Relaxed point defects in LiSiB (P63mc)

Each is one defect in a periodic cell, named by the atoms that it adds and removes. Nearby atoms may have rearranged, and its site needn't be the most stable one. Unless it was free, the lattice is the bulk crystal's, which may come from another functional.

Si in place of one B atom (B69Li70Si71, charge +1), relaxed in r2SCAN:
210
Lattice="10.5451 6.0882 -5.8001 3.515 12.1764 5.8001 12.3026 -3.0441 5.8001" pbc="T T T"
Li 10.544 5.953 -4.551
B 8.766 5.048 -3.64
B 12.326 5.046 -3.642
Si 10.549 8.119 -3.564
Si 7.021 4.049 -2.959
Si 10.546 4.049 -2.948
Si 8.629 7.011 -2.899
Si 12.465 7.007 -2.898
Li 5.271 3.042 -1.572
Li 8.783 3.041 -1.567
Li 12.309 3.041 -1.568
Li 10.546 6.094 -1.576
Li 17.578 6.086 -1.573
Li 8.793 9.13 -1.576
Li 12.297 9.129 -1.576
Li 15.823 9.129 -1.566
Li 14.06 12.184 -1.566
Li 6.956 6.045 -1.494
Li 14.136 6.044 -1.495
B 1.764 1.009 -0.763
B 7.023 4.044 -0.725
B 14.065 4.045 -0.729
B 10.544 4.059 -0.736
B 17.573 4.052 -0.742
B 8.757 7.086 -0.718
B 12.332 7.085 -0.718
B 15.831 7.103 -0.726
B 14.058 10.146 -0.735
B 10.543 10.182 -0.719
B 12.309 13.203 -0.726
Si 3.528 2.012 -0.076
Si 7.029 2.023 -0.061
Si 10.544 2.03 -0.063
Si 14.061 2.026 -0.061
Si 8.781 5.063 -0.053
Si 12.305 5.063 -0.053
Si 19.317 5.059 -0.075
Si 7.016 8.12 -0.053
Si 10.545 8.12 -0.063
Si 14.071 8.121 -0.052
Si 17.579 8.119 -0.057
Si 8.778 11.172 -0.054
Si 12.309 11.173 -0.052
Si 15.816 11.163 -0.061
Si 14.061 14.211 -0.057
Si 5.253 5.064 -0.043
Si 15.83 5.063 -0.046
Li 1.872 3.112 1.247
Li 20.976 6.156 1.248
Li 3.55 -0.025 1.296
Li 7.031 -0.006 1.324
Li 5.282 3.039 1.332
Li 8.784 3.037 1.331
Li 12.301 3.039 1.329
Li 15.81 3.037 1.331
Li 19.295 3.023 1.299
Li 3.515 6.1 1.332
Li 7.024 6.085 1.334
Li 10.542 6.081 1.329
Li 14.059 6.088 1.332
Li 17.567 6.094 1.332
Li 8.779 9.134 1.329
Li 12.309 9.137 1.332
Li 15.824 9.135 1.336
Li 19.324 9.143 1.327
Li 10.544 12.176 1.332
Li 14.065 12.181 1.336
Li 17.572 12.175 1.328
Li 12.303 15.211 1.332
Li 15.822 15.209 1.328
B 5.281 -1.023 2.162
B 3.549 2.019 2.159
B 7.036 2.023 2.165
B 10.545 2.028 2.158
B 14.06 2.026 2.162
B 17.568 2.024 2.168
B 1.767 5.107 2.159
B 5.269 5.07 2.169
B 8.786 5.069 2.163
B 12.302 5.069 2.162
B 15.816 5.069 2.166
B 19.302 5.066 2.159
B 7.027 8.116 2.163
B 10.546 8.116 2.153
B 14.065 8.118 2.164
B 17.579 8.118 2.167
B 21.079 8.15 2.156
B 8.785 11.161 2.162
B 12.306 11.163 2.164
B 15.819 11.161 2.164
B 19.332 11.168 2.162
B 10.542 14.204 2.166
B 14.063 14.206 2.167
B 17.581 14.2 2.162
Si 5.287 1.009 2.839
Si 8.785 1.015 2.831
Si 12.301 1.017 2.829
Si 15.817 1.015 2.835
Si 7.03 4.057 2.841
Si 10.542 4.059 2.833
Si 14.059 4.06 2.834
Si 17.562 4.056 2.841
Si 5.271 7.104 2.841
Si 8.785 7.102 2.833
Si 12.303 7.104 2.833
Si 15.818 7.104 2.84
Si 7.028 10.145 2.833
Si 10.545 10.147 2.832
Si 14.063 10.149 2.839
Si 17.576 10.151 2.841
Si 21.085 10.162 2.837
Si 8.788 13.19 2.834
Si 12.304 13.192 2.841
Si 15.821 13.191 2.841
Si 19.332 13.191 2.834
Si 17.585 16.224 2.837
Si 3.521 4.063 2.852
Si 19.325 7.11 2.851
Si 22.846 7.292 2.901
Li 10.523 0.013 4.2
Li 14.081 0.012 4.201
Li 8.783 3.046 4.223
Li 15.815 3.044 4.229
Li 12.301 3.057 4.207
Li 7.029 6.088 4.228
Li 10.543 6.092 4.22
Li 14.062 6.093 4.222
Li 17.571 6.086 4.232
Li 5.272 9.128 4.223
Li 8.789 9.129 4.22
Li 12.306 9.135 4.224
Li 15.819 9.135 4.228
Li 19.333 9.14 4.232
Li 7.041 12.169 4.207
Li 10.55 12.176 4.222
Li 14.063 12.177 4.228
Li 17.577 12.178 4.228
Li 21.089 12.182 4.227
Li 24.605 12.181 4.227
Li 19.337 15.217 4.227
Li 22.839 15.216 4.208
Li 22.848 9.22 4.304
B 10.537 -2.034 5.037
B 12.3 1.024 5.038
B 8.788 1.014 5.068
B 15.811 1.011 5.071
B 7.03 4.059 5.065
B 10.543 4.065 5.054
B 14.056 4.066 5.056
B 17.559 4.06 5.075
B 5.272 7.103 5.065
B 8.787 7.103 5.057
B 12.3 7.106 5.055
B 15.816 7.104 5.061
B 19.332 7.102 5.064
B 3.514 10.148 5.068
B 7.034 10.143 5.054
B 10.547 10.144 5.055
B 14.06 10.148 5.061
B 17.574 10.148 5.063
B 21.08 10.158 5.071
B 8.791 13.184 5.055
B 12.303 13.189 5.061
B 15.818 13.19 5.063
B 19.33 13.19 5.061
B 22.841 13.193 5.058
Si 12.3 -1.014 5.625
Si 10.547 2.052 5.722
Si 14.05 2.052 5.725
Si 8.785 5.078 5.735
Si 12.299 5.087 5.727
Si 15.81 5.079 5.739
Si 7.031 8.116 5.735
Si 10.543 8.119 5.732
Si 14.058 8.12 5.733
Si 17.574 8.12 5.736
Si 5.291 11.156 5.722
Si 8.795 11.155 5.727
Si 12.302 11.162 5.734
Si 15.817 11.163 5.737
Si 19.328 11.167 5.739
Si 21.08 14.202 5.732
Si 24.583 14.203 5.725
Si 22.843 11.18 5.754
Li 12.298 3.088 7.096
Li 10.54 6.092 7.123
Li 14.055 6.093 7.124
Li 17.568 6.089 7.13
Li 8.788 9.126 7.123
Li 12.298 9.13 7.12
Li 15.815 9.131 7.121
Li 19.327 9.134 7.128
Li 14.057 12.175 7.121
Li 17.572 12.175 7.126
Li 21.08 12.174 7.131
B 12.301 5.083 7.963
B 15.817 5.08 7.965
B 10.546 8.117 7.959
B 14.06 8.117 7.958
B 17.575 8.117 7.959
B 12.303 11.16 7.958
B 15.817 11.16 7.958
B 19.331 11.161 7.962
Si 14.062 4.075 8.639
Si 12.3 7.105 8.631
Si 15.817 7.102 8.631
Si 10.545 10.145 8.631
Si 14.057 10.146 8.626
Si 17.576 10.145 8.628
Li 15.818 9.108 10

One Li vacancy (B70Li69Si70, charge -1), relaxed in r2SCAN:
209
Lattice="10.5451 6.0882 -5.8001 3.515 12.1764 5.8001 12.3026 -3.0441 5.8001" pbc="T T T"
B 8.797 5.077 -3.638
B 12.291 5.078 -3.638
B 10.546 8.104 -3.639
Si 7.03 4.058 -2.959
Si 10.544 4.11 -3.004
Si 8.833 7.075 -3.004
Si 12.258 7.076 -3.003
Li 5.277 3.047 -1.569
Li 8.809 3.06 -1.588
Li 12.284 3.059 -1.588
Li 7.054 6.1 -1.588
Li 10.547 6.09 -1.578
Li 14.041 6.1 -1.588
Li 17.577 6.09 -1.568
Li 8.791 9.109 -1.588
Li 12.302 9.11 -1.587
Li 15.818 9.133 -1.57
Li 14.062 12.177 -1.568
B 1.755 1.015 -0.733
B 7.034 4.062 -0.736
B 10.546 4.067 -0.733
B 14.057 4.062 -0.736
B 17.577 4.06 -0.735
B 8.794 7.101 -0.733
B 12.298 7.101 -0.734
B 15.814 7.104 -0.738
B 10.546 10.145 -0.736
B 14.058 10.145 -0.738
B 12.304 13.194 -0.735
Si 3.511 2.029 -0.055
Si 7.033 2.035 -0.062
Si 10.544 2.039 -0.06
Si 14.055 2.034 -0.063
Si 5.277 5.076 -0.062
Si 8.792 5.078 -0.06
Si 12.298 5.078 -0.06
Si 15.814 5.076 -0.063
Si 19.339 5.072 -0.054
Si 7.036 8.115 -0.061
Si 10.545 8.114 -0.06
Si 14.054 8.116 -0.063
Si 17.574 8.117 -0.06
Si 8.788 11.158 -0.062
Si 12.302 11.16 -0.063
Si 15.816 11.163 -0.06
Si 14.061 14.214 -0.054
Li 3.501 -0.013 1.332
Li 7.028 0 1.333
Li 1.74 3.038 1.332
Li 5.266 3.04 1.331
Li 8.787 3.046 1.332
Li 12.298 3.044 1.334
Li 15.814 3.042 1.331
Li 19.342 3.03 1.331
Li 3.514 6.086 1.333
Li 7.031 6.087 1.332
Li 10.542 6.087 1.332
Li 14.054 6.085 1.329
Li 17.577 6.081 1.331
Li 21.105 6.081 1.332
Li 8.785 9.129 1.334
Li 12.297 9.129 1.329
Li 15.812 9.129 1.328
Li 19.333 9.129 1.332
Li 10.542 12.175 1.332
Li 14.056 12.182 1.331
Li 17.572 12.178 1.332
Li 12.296 15.236 1.331
Li 15.819 15.238 1.332
B 5.277 -1.017 2.168
B 3.506 2.022 2.164
B 7.031 2.028 2.165
B 10.544 2.029 2.169
B 14.057 2.028 2.166
B 17.569 2.027 2.167
B 1.76 5.076 2.168
B 5.273 5.071 2.165
B 8.788 5.072 2.171
B 12.302 5.072 2.17
B 15.817 5.072 2.164
B 19.342 5.065 2.165
B 7.031 8.115 2.17
B 10.545 8.115 2.17
B 14.059 8.115 2.166
B 17.574 8.114 2.163
B 21.088 8.118 2.168
B 8.787 11.157 2.167
B 12.303 11.159 2.164
B 15.816 11.159 2.163
B 19.332 11.159 2.165
B 10.542 14.199 2.167
B 14.059 14.215 2.164
B 17.576 14.201 2.167
Si 5.267 1.013 2.838
Si 8.791 1.013 2.846
Si 15.812 1.013 2.845
Si 3.511 4.054 2.838
Si 7.03 4.058 2.842
Si 10.546 4.058 2.846
Si 14.059 4.058 2.843
Si 17.58 4.056 2.837
Si 5.274 7.106 2.846
Si 8.788 7.103 2.846
Si 12.303 7.102 2.843
Si 15.817 7.101 2.84
Si 19.336 7.096 2.838
Si 22.847 7.1 2.841
Si 10.545 10.145 2.844
Si 14.059 10.146 2.84
Si 17.574 10.145 2.84
Si 21.088 10.146 2.844
Si 8.783 13.186 2.845
Si 12.303 13.195 2.837
Si 15.814 13.196 2.837
Si 19.332 13.189 2.843
Si 17.574 16.235 2.842
Si 12.302 1.014 2.852
Si 7.03 10.145 2.852
Li 8.792 3.045 4.236
Li 12.306 3.04 4.241
Li 15.822 3.046 4.233
Li 7.033 6.092 4.236
Li 10.549 6.09 4.236
Li 14.063 6.09 4.234
Li 17.579 6.088 4.231
Li 8.785 9.138 4.242
Li 12.306 9.134 4.234
Li 15.819 9.134 4.233
Li 19.334 9.129 4.23
Li 22.85 9.13 4.231
Li 10.548 12.18 4.233
Li 14.062 12.181 4.231
Li 17.573 12.18 4.23
Li 21.097 12.181 4.24
Li 19.332 15.224 4.231
Li 10.566 -0.009 4.258
Li 14.044 -0.009 4.258
Li 5.275 9.156 4.258
Li 7.014 12.167 4.258
Li 24.608 12.2 4.258
Li 22.869 15.211 4.258
B 10.55 -2.03 5.066
B 8.79 1.015 5.065
B 12.304 1.005 5.085
B 15.818 1.016 5.065
B 7.031 4.06 5.066
B 10.547 4.061 5.069
B 14.064 4.061 5.067
B 17.581 4.06 5.063
B 5.273 7.106 5.066
B 8.79 7.105 5.069
B 12.305 7.106 5.068
B 15.82 7.105 5.065
B 19.336 7.1 5.063
B 14.062 10.149 5.065
B 17.576 10.148 5.064
B 21.09 10.147 5.066
B 3.516 10.152 5.066
B 7.022 10.154 5.086
B 10.548 10.15 5.067
B 8.788 13.193 5.065
B 12.305 13.197 5.063
B 15.815 13.197 5.063
B 19.331 13.193 5.066
B 22.858 13.198 5.085
Si 10.551 2.028 5.746
Si 14.058 2.028 5.746
Si 8.79 5.076 5.743
Si 12.305 5.076 5.745
Si 15.821 5.076 5.742
Si 7.03 8.127 5.746
Si 10.547 8.121 5.745
Si 14.062 8.12 5.746
Si 17.577 8.118 5.743
Si 8.784 11.163 5.746
Si 12.305 11.166 5.742
Si 15.818 11.165 5.743
Si 19.333 11.163 5.742
Si 22.849 11.167 5.744
Si 21.094 14.206 5.744
Si 12.303 -1.089 5.802
Si 5.205 11.203 5.803
Si 24.673 14.246 5.803
Li 12.302 3.041 7.139
Li 10.547 6.089 7.138
Li 14.06 6.089 7.139
Li 17.578 6.087 7.136
Li 8.785 9.133 7.139
Li 12.304 9.131 7.139
Li 15.818 9.132 7.14
Li 19.331 9.129 7.137
Li 14.061 12.179 7.136
Li 17.572 12.177 7.137
Li 21.089 12.175 7.138
B 12.303 5.072 7.968
B 15.82 5.073 7.965
B 10.546 8.116 7.968
B 14.061 8.116 7.969
B 17.577 8.115 7.968
B 12.305 11.161 7.965
B 15.818 11.161 7.968
B 19.332 11.159 7.964
Si 14.062 4.063 8.647
Si 15.82 7.1 8.649
Si 10.55 10.145 8.646
Si 14.059 10.148 8.649
Si 17.578 10.148 8.649
Si 12.304 7.102 8.653
Li 15.82 9.134 10.038
